Relaxed structures: Fm-3m PbSe(110) on R-3m SrCN2(11-20)

4 cells of PbSe(110) on 3 of SrCN2(11-20), with [1-11] along [1-102]; the film is strained by +1.5% and −4.5% in the plane and +3.0% along its normal. The learned potential PET-MAD placed the film on the substrate, for up to three pairs of terminations. DFT then relaxed up to 6 Å on each side of the interface, with the rest of the substrate held and the rest of the film rigid, and the same atoms of each slab alone.

The interface (30 C, 60 N, 44 Pb, 44 Se and 30 Sr atoms), relaxed in r2SCAN+rVV10:
208
Lattice="8.243 6.2362 0 -8.356 6.2362 0 0 0 56" pbc="T T F"
N -6.584 5.555 6.793
N -1.051 5.555 6.793
N 4.482 5.555 6.793
C -5.571 6.248 6.764
C -0.038 6.248 6.764
C 5.495 6.248 6.764
N -4.557 6.94 6.772
N 0.976 6.94 6.772
N 6.509 6.94 6.772
Sr -1.385 3.13 6.853
Sr -4.208 9.366 6.853
Sr 1.324 9.366 6.853
Sr -8.345 6.241 8.574
Sr -2.812 6.241 8.574
Sr 2.721 6.241 8.574
N 0.254 2.61 8.686
C -4.164 3.121 8.68
C 1.369 3.121 8.68
N -3.05 3.634 8.664
N 2.483 3.634 8.664
N -2.568 8.847 8.686
N 2.964 8.847 8.686
C -1.454 9.357 8.68
N -0.341 9.87 8.664
N -6.709 5.734 10.633
N -1.176 5.734 10.633
N 4.357 5.734 10.633
C -5.587 6.236 10.622
C -0.054 6.236 10.622
C 5.479 6.236 10.622
N -4.464 6.739 10.621
N 1.069 6.739 10.621
N 6.602 6.739 10.621
Sr -1.409 3.118 10.673
Sr -4.232 9.355 10.673
Sr 1.301 9.355 10.673
Sr 0 0 12.626
N 0.232 2.61 12.626
C -4.178 3.118 12.626
C 1.355 3.118 12.626
N -3.055 3.626 12.626
N 2.478 3.626 12.626
Sr -2.823 6.236 12.626
Sr 2.71 6.236 12.626
N -2.591 8.846 12.626
N 2.942 8.846 12.626
C -1.468 9.354 12.626
N -0.345 9.863 12.626
Sr -1.411 3.118 14.602
Sr 4.121 3.118 14.602
N -6.712 5.728 14.602
N -1.179 5.728 14.602
N 4.354 5.728 14.602
C -5.589 6.236 14.602
C -0.057 6.236 14.602
C 5.476 6.236 14.602
N -4.467 6.744 14.602
N 1.066 6.744 14.602
N 6.599 6.744 14.602
Sr 1.298 9.354 14.602
Sr 0 0 16.578
N 0.232 2.61 16.578
C -4.178 3.118 16.578
C 1.355 3.118 16.578
N -3.055 3.626 16.578
N 2.478 3.626 16.578
Sr -2.823 6.236 16.578
Sr 2.71 6.236 16.578
N -2.591 8.846 16.578
N 2.942 8.846 16.578
C -1.468 9.354 16.578
N -0.345 9.863 16.578
Sr -1.411 3.118 18.554
Sr 4.121 3.118 18.554
N -6.712 5.728 18.554
N -1.179 5.728 18.554
N 4.354 5.728 18.554
C -5.589 6.236 18.554
C -0.057 6.236 18.554
C 5.476 6.236 18.554
N -4.467 6.744 18.554
N 1.066 6.744 18.554
N 6.599 6.744 18.554
Sr 1.298 9.354 18.554
N 0.25 2.594 20.487
C 1.367 3.104 20.529
N -3.069 3.63 20.487
Sr -2.848 6.231 20.531
Sr 2.722 6.234 20.536
N 2.939 8.84 20.529
C -1.483 9.356 20.541
C 4.057 9.353 20.508
N -0.362 9.861 20.501
Sr -0.114 12.466 20.5
N 2.488 3.614 20.572
N -2.606 8.851 20.581
N -1.17 5.7 22.442
C -0.058 6.225 22.443
N 6.499 6.741 22.416
Sr -1.421 3.103 22.465
N -6.671 5.722 22.482
C -5.545 6.219 22.546
C 5.38 6.233 22.519
N 1.052 6.749 22.463
Sr 1.288 9.352 22.508
N 4.268 5.723 22.618
N -4.423 6.718 22.603
Sr -4.245 9.337 22.571
N 0.443 2.485 24.156
N -3.154 3.673 24.246
N -0.583 9.952 24.196
Sr 8.173 6.227 24.26
C 4.002 9.334 24.274
C 1.505 3.036 24.396
N 2.919 8.762 24.407
C -1.637 9.376 24.413
Sr -2.636 6.164 24.49
Sr 2.505 6.237 24.529
N -2.697 8.775 24.638
N 2.572 3.615 24.65
Pb -4.213 9.341 26.589
Se 0.003 6.035 26.671
Se 4.346 6.047 26.953
Pb -4.072 3.113 27.077
Pb 0.038 3.105 27.117
Se -4.213 6.056 27.078
Pb 0.067 9.368 27.09
Se 0.043 12.282 27.215
Pb 2.153 6.104 28.983
Pb -2.011 6.194 29.001
Se -2.042 9.214 29.048
Se -2 2.996 29.146
Se 2.124 3.023 29.103
Se 2.115 9.206 29.135
Pb 6.26 6.095 29.163
Pb -6.152 6.203 29.236
Pb 0.101 3.087 31.422
Se 4.133 6.048 31.395
Se -4.018 6.056 31.429
Se 0.075 6.072 31.408
Pb -0.008 9.241 31.414
Pb -4.125 9.297 31.431
Pb -4.067 3.058 31.49
Se -0.017 12.281 31.486
Se -1.991 2.981 33.614
Se 2.158 2.981 33.614
Pb -6.169 6.099 33.614
Pb -2.019 6.099 33.614
Pb 2.13 6.099 33.614
Pb 6.28 6.099 33.614
Se -2.048 9.218 33.614
Se 2.102 9.218 33.614
Pb 0.084 2.981 35.852
Se -4.094 6.099 35.852
Se 0.055 6.099 35.852
Se 4.205 6.099 35.852
Pb -4.123 9.218 35.852
Pb 0.027 9.218 35.852
Pb 4.177 9.218 35.852
Se -0.001 12.336 35.852
Se -1.991 2.981 38.089
Se 2.158 2.981 38.089
Pb -6.169 6.099 38.089
Pb -2.019 6.099 38.089
Pb 2.13 6.099 38.089
Pb 6.28 6.099 38.089
Se -2.048 9.218 38.089
Se 2.102 9.218 38.089
Pb 0.084 2.981 40.326
Se -4.094 6.099 40.326
Se 0.055 6.099 40.326
Se 4.205 6.099 40.326
Pb -4.123 9.218 40.326
Pb 0.027 9.218 40.326
Pb 4.177 9.218 40.326
Se -0.001 12.336 40.326
Se -1.991 2.981 42.563
Se 2.158 2.981 42.563
Pb -6.169 6.099 42.563
Pb -2.019 6.099 42.563
Pb 2.13 6.099 42.563
Pb 6.28 6.099 42.563
Se -2.048 9.218 42.563
Se 2.102 9.218 42.563
Pb -4.067 3.093 44.7
Pb 0.083 3.093 44.7
Se -4.091 5.995 44.7
Se 0.059 5.995 44.7
Se 4.209 5.995 44.7
Pb -4.123 9.329 44.7
Pb 0.026 9.329 44.7
Se 0.002 12.231 44.7
Se -1.994 2.996 47.18
Se 2.155 2.996 47.18
Pb -6.168 6.135 47.194
Pb -2.018 6.135 47.194
Pb 2.131 6.135 47.194
Pb 6.281 6.135 47.194
Se -2.051 9.232 47.18
Se 2.099 9.232 47.18
Pb -4.071 3.214 49.161
Pb 0.079 3.214 49.161
Pb 4.229 3.214 49.161
Se -4.091 6.014 49.193
Se 0.059 6.014 49.193
Se 4.209 6.014 49.193
Pb 0.023 9.45 49.161
Se 0.002 12.25 49.193

The strained slab of Fm-3m PbSe(110) alone (44 Pb and 44 Se atoms), relaxed in r2SCAN+rVV10:
88
Lattice="8.243 6.2362 0 -8.356 6.2362 0 0 0 35.84" pbc="T T F"
Se -4.079 6.066 6.829
Se 4.221 6.064 6.827
Se -8.234 6.223 6.833
Se 0.066 6.224 6.833
Pb 0.097 2.813 6.886
Pb -4.06 3.272 6.879
Pb 4.241 3.271 6.88
Pb 0.04 9.05 6.887
Pb -6.157 6.159 8.832
Pb -2.008 6.158 8.835
Pb 2.143 6.159 8.831
Pb 6.291 6.158 8.835
Se -1.983 3.034 8.851
Se 2.169 3.036 8.857
Se -2.039 9.271 8.852
Se 2.113 9.273 8.856
Pb -4.058 3.072 11.331
Pb 0.09 3.131 11.312
Se -4.082 6.035 11.314
Se 0.069 6.011 11.304
Se 4.217 6.035 11.314
Pb -4.115 9.308 11.331
Pb 0.034 9.367 11.312
Se 0.013 12.247 11.303
Se -1.982 2.981 13.446
Se 2.168 2.981 13.446
Pb -6.16 6.099 13.446
Pb -2.01 6.099 13.446
Pb 2.14 6.099 13.446
Pb 6.29 6.099 13.446
Se -2.038 9.218 13.446
Se 2.111 9.218 13.446
Pb 0.093 2.981 15.683
Se -4.085 6.099 15.683
Se 0.065 6.099 15.683
Se 4.215 6.099 15.683
Pb -4.113 9.218 15.683
Pb 0.037 9.218 15.683
Pb 4.186 9.218 15.683
Se 0.008 12.336 15.683
Se -1.982 2.981 17.921
Se 2.168 2.981 17.921
Pb -6.16 6.099 17.921
Pb -2.01 6.099 17.921
Pb 2.14 6.099 17.921
Pb 6.29 6.099 17.921
Se -2.038 9.218 17.921
Se 2.111 9.218 17.921
Pb 0.093 2.981 20.158
Se -4.085 6.099 20.158
Se 0.065 6.099 20.158
Se 4.215 6.099 20.158
Pb -4.113 9.218 20.158
Pb 0.037 9.218 20.158
Pb 4.186 9.218 20.158
Se 0.008 12.336 20.158
Se -1.982 2.981 22.395
Se 2.168 2.981 22.395
Pb -6.16 6.099 22.395
Pb -2.01 6.099 22.395
Pb 2.14 6.099 22.395
Pb 6.29 6.099 22.395
Se -2.038 9.218 22.395
Se 2.111 9.218 22.395
Pb -4.057 3.093 24.532
Pb 0.092 3.093 24.532
Se -4.081 5.995 24.532
Se 0.068 5.995 24.532
Se 4.218 5.995 24.532
Pb -4.114 9.329 24.532
Pb 0.036 9.329 24.532
Se 0.012 12.231 24.532
Se -1.985 2.996 27.012
Se 2.165 2.996 27.012
Pb -6.159 6.135 27.025
Pb -2.009 6.135 27.025
Pb 2.141 6.135 27.025
Pb 6.29 6.134 27.025
Se -2.041 9.232 27.012
Se 2.108 9.232 27.012
Pb -4.061 3.214 28.993
Pb 0.089 3.214 28.993
Pb 4.238 3.214 28.993
Se -4.081 6.014 29.025
Se 0.068 6.014 29.025
Se 4.218 6.014 29.025
Pb 0.032 9.45 28.993
Se 0.012 12.25 29.025
